Relaxed point defects in Ga2AlTlAs4 (I-4)

Each is one defect in a periodic cell, named by the atoms that it adds and removes. Nearby atoms may have rearranged, and its site needn't be the most stable one. Unless it was free, the lattice is the bulk crystal's, which may come from another functional.

One interstitial As atom (Al6As25Ga12Tl6, charge -2, atomic moments summing to 0.5 μB), loosely relaxed in r2SCAN:
49
Lattice="2.9072 -8.7217 -5.7894 2.9072 8.7217 -5.7894 8.7217 -2.9072 5.7894" pbc="T T T"
Ga 5.824 -2.905 -8.672
As 4.602 1.621 -7.29
As 7.195 -1.54 -7.134
As 4.536 -4.087 -7
Al 5.878 -5.728 -5.761
Ga 8.782 -2.901 -5.782
Al 5.842 0.068 -5.822
Ga 3.071 2.903 -5.811
Ga 14.451 -2.94 -5.739
Al 11.626 0.045 -5.736
As 4.313 -7.161 -4.476
As 4.168 -1.168 -4.451
As 7.412 1.429 -4.456
As 7.546 -4.566 -4.404
As 13.129 -4.478 -4.353
As 10.093 -1.326 -4.381
As 4.306 4.497 -4.411
Tl 5.758 -2.945 -3.271
Ga 3.011 -5.742 -2.999
Tl 5.827 -8.703 -2.888
Ga 8.657 -0.012 -2.897
Tl 11.468 2.785 -2.914
Tl 5.85 2.921 -2.898
Ga 8.809 -5.881 -2.798
Tl 11.612 -2.898 -2.809
Ga 2.76 0.096 -2.74
As 7.134 -1.367 -1.586
As 4.296 -4.365 -1.432
As 1.435 -1.397 -1.352
As 4.219 1.449 -1.395
As 7.412 4.511 -1.415
As 9.987 -10.272 -1.267
As 7.348 -7.151 -1.318
As 9.933 -4.341 -1.325
As 10.007 1.261 -1.229
Ga 5.728 0.035 -0.133
Ga 5.824 -5.679 -0.03
Ga 11.562 -5.651 -0.033
Al 2.907 -2.874 -0.044
Al 8.558 -2.533 0.04
Al 8.663 2.941 0.022
As 10.932 -2.143 0.793
As 8.857 -0.203 1.028
As 10.32 -7.295 1.321
As 7.214 -4.146 1.332
As 4.448 -1.506 1.324
As 7.054 1.566 1.261
Ga 5.844 -2.833 2.839
Tl 9.433 -0.581 3.516

One interstitial Ga atom (Al6As24Ga13Tl6, charge +3), relaxed in r2SCAN:
49
Lattice="2.9072 -8.7217 -5.7894 2.9072 8.7217 -5.7894 8.7217 -2.9072 5.7894" pbc="T T T"
Ga 5.799 0.021 -11.54
Ga 5.831 -2.879 -8.712
Tl 8.694 -0.005 -8.671
As 4.495 1.522 -7.187
As 4.529 -4.194 -7.111
As 7.156 -1.551 -7.145
Al 5.827 -5.82 -5.763
Ga 2.9 -2.904 -5.765
Ga 8.721 -2.882 -5.808
Al 5.822 0 -5.791
Al 11.611 0.001 -5.784
Ga 3.053 2.908 -5.819
Ga 8.725 2.881 -5.795
Al 5.818 5.811 -5.779
As 4.276 -7.166 -4.419
As 7.424 -4.477 -4.431
As 13.178 -4.441 -4.41
As 10.093 -1.378 -4.435
As 4.241 -1.319 -4.414
As 7.35 1.364 -4.435
As 4.278 4.473 -4.405
Tl 5.692 -3.052 -3.012
Ga 8.729 -0.002 -2.981
Ga 2.937 -5.829 -2.892
Tl 11.636 -2.896 -2.904
Tl 5.844 2.924 -2.922
Ga 8.678 -5.8 -2.803
Ga 2.934 -0.044 -2.798
As 7.347 -7.2 -1.354
As 10.127 -4.479 -1.382
As 7.357 -1.365 -1.381
As 4.252 1.423 -1.401
As 10.09 1.375 -1.375
As 7.338 4.5 -1.399
As 10.02 -10.323 -1.342
As 4.254 -4.475 -1.328
As 1.533 -1.346 -1.304
Al 8.722 -3.014 -0.043
Ga 5.674 0.008 -0.026
Al 8.717 3.032 -0.041
Ga 8.729 0.004 0.201
As 10.304 -1.585 1.305
As 7.145 1.584 1.302
As 10.296 -7.408 1.361
As 7.14 -4.272 1.362
As 4.426 -1.546 1.379
Tl 8.879 -5.685 2.756
Ga 5.791 -2.903 2.857
Tl 8.739 0.001 3.181

One interstitial Ga atom (Al6As24Ga13Tl6, charge +1), relaxed in r2SCAN:
49
Lattice="2.9072 -8.7217 -5.7894 2.9072 8.7217 -5.7894 8.7217 -2.9072 5.7894" pbc="T T T"
Ga 5.916 -2.836 -8.645
As 4.56 1.473 -7.253
As 4.419 -4.29 -7.216
As 7.241 -1.521 -7.115
Ga 3.03 2.81 -5.943
Al 5.816 -5.818 -5.842
Ga 8.73 -2.928 -5.777
Al 5.841 -0.018 -5.785
Al 11.561 -0.005 -5.752
Ga 2.954 8.672 -5.78
As 4.294 -7.178 -4.47
As 4.25 -1.352 -4.457
As 4.303 4.432 -4.454
As 7.334 -4.459 -4.444
As 13.192 -4.458 -4.418
As 10.044 -1.371 -4.389
As 7.376 1.358 -4.435
Ga 2.947 -5.815 -2.967
Ga 8.644 5.743 -2.968
Tl 5.837 -8.713 -2.925
Ga 8.696 -5.792 -2.906
Tl 5.801 -2.893 -2.918
Tl 11.614 -2.919 -2.91
Ga 2.893 0 -2.927
Ga 8.695 -0.009 -2.899
Tl 5.804 2.852 -2.911
As 7.366 -7.177 -1.38
As 4.267 -4.466 -1.405
As 10.061 -4.437 -1.376
As 1.538 -1.376 -1.421
As 7.34 -1.349 -1.38
As 4.251 1.341 -1.388
As 10.12 1.352 -1.434
As 7.315 4.435 -1.397
As 9.864 -10.493 -1.202
Al 2.911 -2.911 -0.062
Al 8.723 2.931 -0.069
Ga 5.809 -5.815 -0.031
Ga 11.619 -5.803 -0.043
Al 8.708 -2.876 -0.021
Ga 5.801 -0.004 -0.018
As 10.29 -7.387 1.308
As 7.168 -4.263 1.332
As 4.438 -1.558 1.331
As 10.239 -1.501 1.376
As 7.149 1.566 1.355
Ga 10.13 1.286 1.521
Tl 8.74 -5.826 2.805
Tl 8.374 -0.192 3.129

One interstitial Ga atom (Al6As24Ga13Tl6, charge +2, atomic moments summing to 0.6 μB), relaxed in r2SCAN:
49
Lattice="2.9072 -8.7217 -5.7894 2.9072 8.7217 -5.7894 8.7217 -2.9072 5.7894" pbc="T T T"
Ga 5.806 0.007 -11.546
Ga 5.834 -2.895 -8.712
Tl 8.699 -0.009 -8.666
As 4.488 1.528 -7.185
As 4.532 -4.198 -7.101
As 7.158 -1.557 -7.143
Al 5.832 -5.821 -5.762
Ga 2.907 -2.897 -5.778
Ga 8.724 -2.894 -5.802
Al 5.816 -0.003 -5.792
Al 11.611 0.003 -5.782
Ga 3.026 2.912 -5.823
Ga 8.717 2.898 -5.799
As 4.277 -7.173 -4.419
As 7.412 -4.475 -4.421
As 13.181 -4.448 -4.405
As 10.092 -1.374 -4.432
As 4.239 -1.323 -4.418
As 7.349 1.367 -4.44
As 4.287 4.465 -4.413
Tl 5.729 -3 -2.994
Ga 8.726 0.002 -2.973
Ga 2.931 -5.825 -2.903
Tl 11.632 -2.902 -2.899
Tl 5.837 2.913 -2.907
Ga 8.676 -5.796 -2.815
Ga 2.931 -0.042 -2.814
As 7.346 -7.191 -1.351
As 4.256 -4.467 -1.357
As 10.107 -4.468 -1.374
As 7.326 -1.379 -1.41
As 4.255 1.402 -1.385
As 10.122 1.407 -1.418
As 7.349 4.487 -1.392
As 10.016 -10.323 -1.322
As 1.53 -1.352 -1.331
Al 8.714 -2.98 -0.034
Al 2.91 -2.909 -0.007
Ga 5.701 0.006 -0.011
Al 8.726 3.005 -0.032
Ga 8.732 0.016 0.175
As 10.306 -7.403 1.337
As 10.292 -1.571 1.349
As 7.147 -4.261 1.354
As 4.427 -1.549 1.377
As 7.158 1.579 1.354
Tl 8.836 -5.738 2.768
Ga 5.799 -2.904 2.861
Tl 8.737 -0.001 3.18

One interstitial Al atom (Al7As24Ga12Tl6, charge +3), relaxed in r2SCAN:
49
Lattice="2.9072 -8.7217 -5.7894 2.9072 8.7217 -5.7894 8.7217 -2.9072 5.7894" pbc="T T T"
Ga 5.815 0.027 -11.532
Ga 5.847 -2.875 -8.694
Tl 8.711 0.006 -8.66
As 4.502 1.539 -7.168
As 4.546 -4.192 -7.095
As 7.176 -1.54 -7.136
Ga 2.923 -2.9 -5.754
Ga 8.739 -2.872 -5.798
Al 5.842 0.012 -5.785
Al 11.624 0.011 -5.77
Ga 3.053 2.929 -5.803
Al 5.842 -5.816 -5.75
As 4.288 -7.161 -4.405
As 7.442 -4.469 -4.426
As 13.2 -4.434 -4.395
As 10.107 -1.369 -4.418
As 4.262 -1.308 -4.412
As 7.369 1.374 -4.423
As 4.295 4.486 -4.396
Tl 5.706 -3.049 -3.012
Ga 8.743 0.008 -2.968
Ga 2.949 -5.818 -2.879
Tl 11.66 -2.884 -2.895
Tl 5.862 2.938 -2.913
Ga 8.705 -5.78 -2.803
Ga 2.956 -0.032 -2.8
As 7.373 -7.189 -1.353
As 10.15 -4.462 -1.366
As 7.362 -1.365 -1.379
As 4.277 1.429 -1.387
As 10.117 1.401 -1.377
As 7.359 4.502 -1.381
As 10.035 -10.311 -1.322
As 4.272 -4.466 -1.319
As 1.548 -1.332 -1.305
Ga 5.84 -5.834 -0.001
Al 8.729 -2.999 -0.029
Al 2.928 -2.896 0.015
Ga 5.702 0.008 -0.006
Al 8.745 3.033 -0.023
Al 8.746 0.015 0.147
As 10.277 -1.536 1.334
As 7.206 1.557 1.332
As 10.311 -7.399 1.369
As 7.153 -4.261 1.368
As 4.443 -1.539 1.393
Tl 8.893 -5.674 2.755
Ga 5.811 -2.895 2.875
Tl 8.754 0.009 3.199

One interstitial Al atom (Al7As24Ga12Tl6, charge +2, atomic moments summing to 0.5 μB), relaxed in r2SCAN:
49
Lattice="2.9072 -8.7217 -5.7894 2.9072 8.7217 -5.7894 8.7217 -2.9072 5.7894" pbc="T T T"
Ga 5.826 0.014 -11.536
Ga 5.849 -2.887 -8.698
Tl 8.713 -0.001 -8.655
As 4.505 1.547 -7.174
As 4.554 -4.188 -7.085
As 7.175 -1.547 -7.13
Ga 2.933 -2.882 -5.769
Ga 8.741 -2.886 -5.793
Al 5.834 0.011 -5.784
Al 11.629 0.013 -5.768
Ga 3.047 2.928 -5.805
Al 5.852 -5.812 -5.749
As 4.296 -7.166 -4.41
As 7.433 -4.468 -4.41
As 13.2 -4.436 -4.39
As 10.108 -1.364 -4.419
As 4.255 -1.302 -4.408
As 7.367 1.378 -4.429
As 4.308 4.482 -4.401
Tl 5.747 -2.985 -2.987
Ga 8.744 0.013 -2.963
Ga 2.954 -5.811 -2.898
Tl 11.65 -2.89 -2.883
Tl 5.857 2.925 -2.894
Ga 8.698 -5.8 -2.815
Ga 2.935 -0.024 -2.812
As 10.123 -4.465 -1.369
As 7.353 -1.364 -1.388
As 4.273 1.411 -1.378
As 10.128 1.41 -1.387
As 7.371 4.499 -1.383
As 10.029 -10.318 -1.302
As 7.364 -7.185 -1.341
As 4.274 -4.454 -1.35
As 1.54 -1.341 -1.33
Ga 5.826 -5.812 -0.003
Al 8.728 -2.979 -0.025
Al 2.926 -2.892 -0.005
Ga 5.716 0.01 -0.001
Al 8.748 3.018 -0.018
Al 8.744 0.021 0.155
As 10.337 -7.397 1.334
As 10.277 -1.531 1.348
As 7.163 -4.252 1.36
As 4.444 -1.54 1.388
As 7.206 1.561 1.356
Tl 8.844 -5.751 2.775
Ga 5.823 -2.892 2.867
Tl 8.75 0.007 3.209

One interstitial Tl atom (Al6As24Ga12Tl7, charge +3), loosely relaxed in r2SCAN:
49
Lattice="2.9072 -8.7217 -5.7894 2.9072 8.7217 -5.7894 8.7217 -2.9072 5.7894" pbc="T T T"
Ga 5.906 -2.857 -8.704
As 7.177 -1.455 -7.195
As 4.455 1.585 -7.188
As 4.595 -4.224 -7.063
Ga 8.752 -2.813 -5.902
Al 5.886 -5.882 -5.784
Al 5.817 0.049 -5.821
Ga 8.717 2.899 -5.769
Ga 2.948 -2.931 -5.738
Al 11.635 0.015 -5.743
Ga 2.955 8.617 -5.74
As 9.518 -6.513 -4.771
As 7.686 -4.677 -4.617
As 4.46 -1.487 -4.459
As 4.286 4.521 -4.509
As 4.286 -7.189 -4.438
As 13.136 -4.463 -4.429
As 10.053 -1.333 -4.433
As 7.339 1.384 -4.437
Tl 5.88 -8.722 -2.95
Ga 3.048 -0.176 -2.985
Tl 5.765 2.938 -2.992
Ga 2.944 -5.83 -2.921
Tl 11.641 -2.832 -2.949
Ga 8.702 0.041 -2.948
Tl 5.961 -2.932 -2.752
Ga 8.831 -5.823 -2.546
As 7.285 4.677 -1.651
As 4.205 1.373 -1.529
As 4.314 -4.5 -1.396
As 1.59 -1.373 -1.423
As 10.005 1.461 -1.432
As 7.34 -7.209 -1.307
As 10.219 -4.354 -1.284
As 7.445 -1.247 -1.307
As 9.952 -10.435 -1.238
Al 8.617 3.244 -0.286
Al 2.974 -2.88 -0.075
Ga 5.713 0.118 -0.121
Ga 11.65 0.074 -0.092
Al 8.753 -2.867 0.02
As 7.228 -4.272 1.308
As 10.439 -1.645 1.332
As 4.498 -1.466 1.256
As 10.305 -7.379 1.369
Tl 9.303 1.295 1.648
Ga 5.889 -2.824 2.687
Tl 8.763 -5.801 2.854
Tl 9.288 -0.786 3.664

One interstitial Tl atom (Al6As24Ga12Tl7, charge +1), loosely relaxed in r2SCAN:
49
Lattice="2.9072 -8.7217 -5.7894 2.9072 8.7217 -5.7894 8.7217 -2.9072 5.7894" pbc="T T T"
Ga 5.993 -2.77 -8.636
As 4.603 1.492 -7.279
As 4.467 -4.235 -7.124
As 7.294 -1.471 -7.095
Ga 3.062 2.805 -5.977
Al 5.862 -5.785 -5.814
Ga 2.919 -2.853 -5.798
Ga 8.768 -2.9 -5.775
Al 5.857 0.011 -5.788
Al 11.576 0.022 -5.738
As 4.336 -7.147 -4.466
As 7.388 1.385 -4.451
As 4.381 4.467 -4.473
As 7.38 -4.424 -4.433
As 13.231 -4.392 -4.425
As 4.285 -1.321 -4.44
As 10.061 -1.345 -4.382
Ga 2.985 -5.778 -2.977
Tl 5.878 -8.68 -2.921
Ga 8.724 -5.76 -2.899
Tl 5.844 -2.861 -2.924
Tl 11.639 -2.889 -2.916
Ga 2.922 0.011 -2.918
Ga 8.698 0.021 -2.922
Tl 5.816 2.867 -2.925
As 10.137 1.38 -1.492
As 7.401 -7.145 -1.374
As 4.309 -4.435 -1.42
As 10.099 -4.417 -1.38
As 1.57 -1.356 -1.415
As 7.369 -1.315 -1.38
As 4.263 1.376 -1.394
As 7.311 4.479 -1.438
As 9.835 -10.521 -1.15
Al 2.964 -2.883 -0.07
Al 8.727 3.004 -0.126
Ga 5.828 -5.794 -0.037
Al 8.722 -2.874 -0.04
Ga 0.093 -0.012 0.012
Ga 5.817 0.032 -0.038
As 10.312 -7.358 1.311
As 7.185 -4.243 1.319
As 4.471 -1.515 1.319
As 7.119 1.614 1.332
As 10.255 -1.569 1.369
Tl 10.11 1.297 1.552
Tl 8.767 -5.786 2.798
Ga 5.759 -2.946 2.799
Tl 8.317 -0.18 3.229

One interstitial Tl atom (Al6As24Ga12Tl7, charge +2, atomic moments summing to 0.6 μB), loosely relaxed in r2SCAN:
49
Lattice="2.9072 -8.7217 -5.7894 2.9072 8.7217 -5.7894 8.7217 -2.9072 5.7894" pbc="T T T"
Ga 5.932 -2.847 -8.692
As 7.204 -1.452 -7.173
As 4.497 1.584 -7.224
As 4.612 -4.193 -7.051
Ga 2.972 2.967 -5.911
Ga 2.918 -2.881 -5.783
Ga 8.714 -2.84 -5.818
Al 5.818 0.054 -5.82
Al 5.926 -5.819 -5.729
Ga 2.927 8.598 -5.707
As 4.359 -1.387 -4.459
As 7.368 1.393 -4.46
As 4.291 4.51 -4.492
As 4.295 -7.181 -4.448
As 13.127 -4.489 -4.403
As 7.44 -4.428 -4.411
As 10.067 -1.314 -4.438
Ga 3.007 -0.07 -2.959
Tl 5.794 2.924 -2.978
Tl 5.898 -8.697 -2.925
Ga 2.966 -5.796 -2.941
Tl 5.876 -2.904 -2.891
Tl 11.627 -2.835 -2.929
Ga 8.705 0.032 -2.941
Ga 8.755 -5.743 -2.821
As 7.275 4.625 -1.553
As 7.394 -7.141 -1.376
As 4.303 -4.443 -1.407
As 10.148 -4.399 -1.364
As 1.573 -1.347 -1.416
As 7.402 -1.321 -1.388
As 4.257 1.391 -1.444
As 10.053 1.441 -1.449
As 9.897 -10.469 -1.215
Al 8.641 3.142 -0.256
Al 2.952 -2.886 -0.073
Ga 5.8 0.021 -0.115
Al 8.715 -8.677 0.01
Ga 5.823 -5.797 -0.033
Al 8.727 -2.881 -0.032
As 6.91 1.871 1.069
As 10.314 -7.364 1.335
As 7.211 -4.261 1.31
As 10.389 -1.604 1.297
As 4.476 -1.488 1.269
Tl 9.461 1.188 1.695
Ga 5.827 -2.867 2.718
Tl 8.776 -5.791 2.83
Tl 9.291 -0.823 3.782

As in place of one Tl atom (Al6As25Ga12Tl5, charge +2), relaxed in r2SCAN:
48
Lattice="2.9072 -8.7217 -5.7894 2.9072 8.7217 -5.7894 8.7217 -2.9072 5.7894" pbc="T T T"
Ga 5.785 -2.918 -8.628
As 4.413 -4.287 -7.158
As 4.488 1.551 -7.192
As 7.154 -1.511 -7.138
Al 5.82 -5.767 -5.81
Ga 8.65 -2.919 -5.794
Al 5.757 0.012 -5.772
Al 11.602 -0.005 -5.791
Ga 2.944 2.833 -5.774
As 4.292 -7.185 -4.468
As 13.189 -4.483 -4.457
As 7.352 -4.467 -4.409
As 4.261 -1.388 -4.433
As 10.052 -1.369 -4.445
As 7.299 1.447 -4.309
As 4.366 4.378 -4.311
Tl 5.804 -8.711 -2.896
Ga 2.938 -5.811 -2.948
Ga 8.692 -5.819 -2.874
Tl 5.827 -2.893 -2.896
Tl 11.631 -2.926 -2.892
Ga 2.931 -0.012 -2.947
As 5.825 2.908 -2.888
Ga 8.755 -0.011 -2.833
As 4.354 1.437 -1.463
As 7.286 4.396 -1.478
As 4.271 -4.453 -1.393
As 10.074 -4.467 -1.375
As 7.381 -1.372 -1.359
As 10.016 -10.323 -1.348
As 7.32 -7.177 -1.338
As 1.596 -1.343 -1.336
As 10.153 1.362 -1.333
Ga 5.807 -5.752 0.003
Ga 11.603 -5.824 -0.011
Al 2.977 -2.909 -0.005
Al 8.74 -2.922 -0.012
Ga 5.888 0.023 -0.015
Al 8.718 2.85 -0.008
As 10.265 -7.381 1.349
As 4.458 -1.491 1.334
As 7.207 -4.274 1.369
As 10.258 -1.567 1.378
As 7.165 1.554 1.399
Ga 5.815 -2.897 2.796
Tl 8.783 -5.806 2.895
Tl 8.685 -0.047 2.905
Ga 8.723 -2.913 5.774

As in place of one Tl atom (Al6As25Ga12Tl5, charge +1, atomic moments summing to 0.6 μB), relaxed in r2SCAN:
48
Lattice="2.9072 -8.7217 -5.7894 2.9072 8.7217 -5.7894 8.7217 -2.9072 5.7894" pbc="T T T"
Ga 5.79 -2.91 -8.66
As 4.434 -4.279 -7.157
As 7.156 -1.529 -7.154
As 4.472 1.552 -7.166
Al 5.82 -5.791 -5.805
Ga 8.665 -2.924 -5.801
Al 5.792 0.01 -5.776
Al 11.612 -0.005 -5.792
Ga 2.929 2.881 -5.774
As 13.179 -4.477 -4.453
As 4.28 -7.176 -4.447
As 7.352 -4.467 -4.41
As 4.272 -1.379 -4.429
As 10.062 -1.376 -4.448
As 4.311 4.444 -4.361
As 7.353 1.391 -4.349
Tl 5.813 -8.714 -2.896
Ga 2.921 -5.817 -2.919
Ga 8.712 -5.816 -2.886
Tl 5.822 -2.904 -2.885
Tl 11.634 -2.919 -2.902
Ga 2.936 -0.001 -2.934
Ga 8.75 -0.018 -2.864
As 5.818 2.902 -2.911
As 10.034 -10.312 -1.355
As 7.346 -7.172 -1.352
As 4.265 -4.459 -1.372
As 10.082 -4.462 -1.369
As 7.382 -1.369 -1.361
As 1.588 -1.336 -1.354
As 4.327 1.407 -1.423
As 10.119 1.359 -1.356
As 7.296 4.399 -1.442
Ga 5.816 -5.783 0.007
Ga 11.616 -5.824 -0.005
Al 2.944 -2.9 -0.004
Al 8.738 -2.918 -0.006
Ga 0.004 -0.005 -0.008
Ga 5.867 0.017 -0.013
Al 8.712 2.866 -0.014
As 4.461 -1.512 1.342
As 10.267 -7.377 1.359
As 7.195 -4.267 1.371
As 10.268 -1.557 1.371
As 7.174 1.549 1.391
Ga 5.797 -2.915 2.836
Tl 8.763 -5.804 2.9
Tl 8.7 -0.039 2.911

Ga in place of one As atom (Al6As23Ga13Tl6, charge -2), relaxed in r2SCAN:
48
Lattice="2.9072 -8.7217 -5.7894 2.9072 8.7217 -5.7894 8.7217 -2.9072 5.7894" pbc="T T T"
Ga 5.835 -2.939 -8.728
Tl 8.727 0.008 -8.629
As 4.453 -4.255 -7.151
As 7.127 -1.572 -7.173
As 4.439 1.552 -7.169
Ga 2.907 -8.712 -5.783
Al 5.809 -5.822 -5.787
Ga 8.727 -2.896 -5.807
Al 5.787 -0.008 -5.803
Al 11.605 -0.007 -5.791
Ga 2.946 2.954 -5.773
Al 5.8 5.819 -5.783
Ga 8.694 2.882 -5.737
Ga 7.454 1.214 -4.552
As 4.26 -7.159 -4.398
As 13.184 -4.473 -4.434
As 7.355 -4.445 -4.426
As 4.229 -1.36 -4.438
As 10.084 -1.378 -4.413
As 4.311 4.445 -4.392
Tl 5.999 2.726 -3.062
Ga 2.904 -5.791 -2.875
Ga 8.744 -5.813 -2.929
Tl 5.818 -2.866 -2.891
Tl 11.649 -2.9 -2.922
Ga 2.923 0.014 -2.87
Ga 8.69 0.031 -2.914
Tl 11.591 2.898 -2.869
Ga 8.711 5.793 -2.883
As 10.072 -10.264 -1.365
As 7.404 -7.13 -1.375
As 4.28 -4.418 -1.365
As 10.08 -4.438 -1.375
As 1.544 -1.349 -1.362
As 4.274 1.4 -1.361
As 7.327 4.444 -1.378
As 7.387 -1.359 -1.335
As 10.073 1.331 -1.337
Ga 11.594 -5.82 0.009
Al 8.734 -2.896 0.026
Ga 5.795 0.006 -0.006
Al 8.726 2.935 -0.035
As 7.197 1.558 1.346
As 10.243 -7.373 1.375
As 7.192 -4.244 1.368
As 4.45 -1.542 1.381
As 10.3 -1.535 1.37
Tl 8.729 0 2.894

Ga in place of one As atom (Al6As23Ga13Tl6, charge -1, atomic moments summing to 0.6 μB), relaxed in r2SCAN:
48
Lattice="2.9072 -8.7217 -5.7894 2.9072 8.7217 -5.7894 8.7217 -2.9072 5.7894" pbc="T T T"
Ga 5.83 -2.956 -8.719
Tl 8.719 0.016 -8.639
As 4.449 -4.263 -7.156
As 7.131 -1.582 -7.196
As 4.444 1.548 -7.179
Ga 2.914 -8.715 -5.779
Al 5.809 -5.815 -5.79
Ga 8.696 -2.901 -5.82
Al 5.773 -0.053 -5.818
Ga 2.952 2.916 -5.766
Ga 8.754 2.89 -5.768
Al 5.818 5.805 -5.774
Ga 7.453 1.236 -4.616
As 4.264 -7.158 -4.408
As 13.186 -4.458 -4.419
As 7.353 -4.443 -4.433
As 4.216 -1.37 -4.438
As 10.009 -1.307 -4.446
As 4.328 4.407 -4.391
Tl 6.022 2.712 -2.96
Ga 2.91 -5.793 -2.883
Ga 8.749 -5.807 -2.946
Tl 5.804 -2.881 -2.902
Tl 11.61 -2.864 -2.924
Ga 2.912 -0.001 -2.869
Tl 11.615 2.915 -2.889
Ga 8.721 5.8 -2.89
Ga 8.677 0.063 -2.815
As 10.072 -10.275 -1.355
As 7.418 -7.132 -1.405
As 4.287 -4.435 -1.362
As 10.075 -4.434 -1.39
As 4.265 1.378 -1.356
As 7.358 4.461 -1.357
As 1.549 -1.363 -1.35
As 7.353 -1.361 -1.332
As 10.106 1.363 -1.324
Al 8.704 -8.71 -0.016
Ga 11.594 -5.821 -0.007
Al 8.744 -2.892 0.016
Ga 5.783 0.003 0.016
Al 8.736 2.937 -0.009
As 7.199 1.553 1.344
As 10.248 -7.369 1.368
As 7.2 -4.236 1.36
As 4.444 -1.544 1.394
As 10.29 -1.538 1.377
Tl 8.715 -0.004 2.902

Al in place of one As atom (Al7As23Ga12Tl6, charge -2), relaxed in r2SCAN:
48
Lattice="2.9072 -8.7217 -5.7894 2.9072 8.7217 -5.7894 8.7217 -2.9072 5.7894" pbc="T T T"
Ga 5.833 -2.941 -8.736
Tl 8.724 0.011 -8.626
As 4.454 -4.257 -7.153
As 7.123 -1.58 -7.181
As 4.433 1.55 -7.181
Ga 2.908 -8.714 -5.785
Al 5.807 -5.823 -5.788
Ga 8.725 -2.894 -5.808
Al 5.761 -0.03 -5.82
Al 11.599 -0.01 -5.792
Ga 8.712 2.911 -5.75
Ga 2.958 2.952 -5.771
Al 5.807 5.821 -5.784
Al 7.444 1.247 -4.517
As 4.259 -7.159 -4.4
As 13.184 -4.474 -4.439
As 7.357 -4.447 -4.432
As 4.213 -1.371 -4.445
As 10.071 -1.372 -4.412
As 4.316 4.447 -4.393
Tl 5.979 2.744 -3.039
Ga 2.905 -5.792 -2.876
Ga 8.747 -5.815 -2.936
Tl 5.821 -2.86 -2.905
Tl 11.644 -2.897 -2.937
Ga 2.921 0.009 -2.871
Ga 8.693 0.022 -2.873
Tl 11.592 2.891 -2.867
Ga 8.713 5.794 -2.885
As 10.072 -10.265 -1.364
As 7.41 -7.125 -1.38
As 4.285 -4.408 -1.377
As 10.082 -4.439 -1.383
As 1.545 -1.353 -1.362
As 4.271 1.394 -1.356
As 7.33 4.449 -1.374
As 7.386 -1.375 -1.319
As 10.084 1.328 -1.324
Ga 11.582 -5.833 0.002
Al 8.749 -2.899 0.032
Ga 5.799 0.005 -0.002
Al 8.729 2.934 -0.036
As 7.203 1.557 1.343
As 10.238 -7.381 1.374
As 7.206 -4.238 1.372
As 4.45 -1.54 1.384
As 10.31 -1.531 1.372
Tl 8.73 -0.003 2.894

Al in place of one As atom (Al7As23Ga12Tl6, charge -1, atomic moments summing to 0.5 μB), relaxed in r2SCAN:
48
Lattice="2.9072 -8.7217 -5.7894 2.9072 8.7217 -5.7894 8.7217 -2.9072 5.7894" pbc="T T T"
Ga 5.832 -2.961 -8.73
Tl 8.717 0.022 -8.635
As 4.451 -4.264 -7.16
As 7.122 -1.585 -7.206
As 4.438 1.548 -7.191
Ga 2.912 -8.713 -5.781
Al 5.806 -5.816 -5.792
Ga 8.686 -2.898 -5.826
Al 5.745 -0.07 -5.834
Ga 2.966 2.913 -5.759
Al 5.824 5.808 -5.777
Al 7.459 1.241 -4.576
As 9.994 -1.3 -4.451
As 4.262 -7.156 -4.409
As 13.186 -4.457 -4.422
As 7.352 -4.444 -4.438
As 4.198 -1.38 -4.444
As 4.339 4.406 -4.391
Ga 8.754 -5.806 -2.956
Ga 2.912 -5.79 -2.883
Tl 5.802 -2.878 -2.916
Tl 11.606 -2.86 -2.936
Ga 2.911 -0.004 -2.868
Tl 6.013 2.719 -2.946
Tl 11.617 2.914 -2.892
Ga 8.72 5.801 -2.89
Ga 8.7 0.037 -2.763
As 10.069 -10.272 -1.354
As 7.424 -7.122 -1.412
As 4.293 -4.429 -1.368
As 10.076 -4.432 -1.397
As 4.262 1.376 -1.353
As 7.356 4.466 -1.354
As 1.548 -1.364 -1.349
As 7.347 -1.377 -1.32
As 10.122 1.365 -1.309
Al 8.697 -8.707 -0.019
Ga 5.858 -5.814 0.018
Ga 11.585 -5.832 -0.015
Al 8.756 -2.893 0.022
Ga 5.782 0.003 0.019
Al 8.736 2.939 -0.011
As 7.204 1.552 1.339
As 10.243 -7.374 1.366
As 7.209 -4.228 1.363
As 4.443 -1.541 1.398
As 10.297 -1.535 1.38
Tl 8.715 -0.005 2.903

Tl in place of one As atom (Al6As23Ga12Tl7, charge -2), loosely relaxed in r2SCAN:
48
Lattice="2.9072 -8.7217 -5.7894 2.9072 8.7217 -5.7894 8.7217 -2.9072 5.7894" pbc="T T T"
Ga 5.851 -2.98 -8.753
Ga 5.809 2.935 -8.656
Tl 8.717 0.022 -8.615
As 4.448 -4.257 -7.156
As 7.103 -1.589 -7.202
As 4.385 1.565 -7.208
Al 5.644 -0.082 -5.913
Ga 2.904 -8.7 -5.779
Al 5.79 -5.818 -5.777
Ga 8.709 -2.874 -5.799
Al 11.587 -0.002 -5.776
Ga 2.958 2.971 -5.754
Tl 7.521 1.087 -4.692
As 13.215 -4.5 -4.451
As 4.248 -7.152 -4.385
As 7.353 -4.442 -4.434
As 4.178 -1.38 -4.45
As 10.098 -1.405 -4.391
As 4.348 4.433 -4.394
Tl 11.667 -2.953 -2.957
Tl 6.005 2.733 -2.972
Ga 8.754 -5.812 -2.948
Tl 5.824 -2.842 -2.927
Ga 2.912 0.015 -2.864
Tl 11.598 2.89 -2.86
Ga 8.71 5.81 -2.868
Ga 8.773 -0.043 -2.803
As 10.064 -10.248 -1.35
As 7.42 -7.11 -1.387
As 4.277 -4.367 -1.392
As 10.076 -4.439 -1.382
As 1.535 -1.339 -1.356
As 7.371 -1.384 -1.3
As 10.09 1.35 -1.301
As 4.241 1.389 -1.331
As 7.338 4.482 -1.342
Ga 11.563 -5.845 -0.003
Ga 5.863 -5.71 -0.013
Al 2.894 -2.879 0.012
Al 8.762 -2.887 0.042
Ga 5.782 0.01 0.006
Al 8.724 2.948 -0.029
As 7.204 1.559 1.336
As 10.23 -7.384 1.382
As 7.231 -4.206 1.401
As 4.448 -1.531 1.399
As 10.313 -1.516 1.38
Tl 8.722 0 2.898
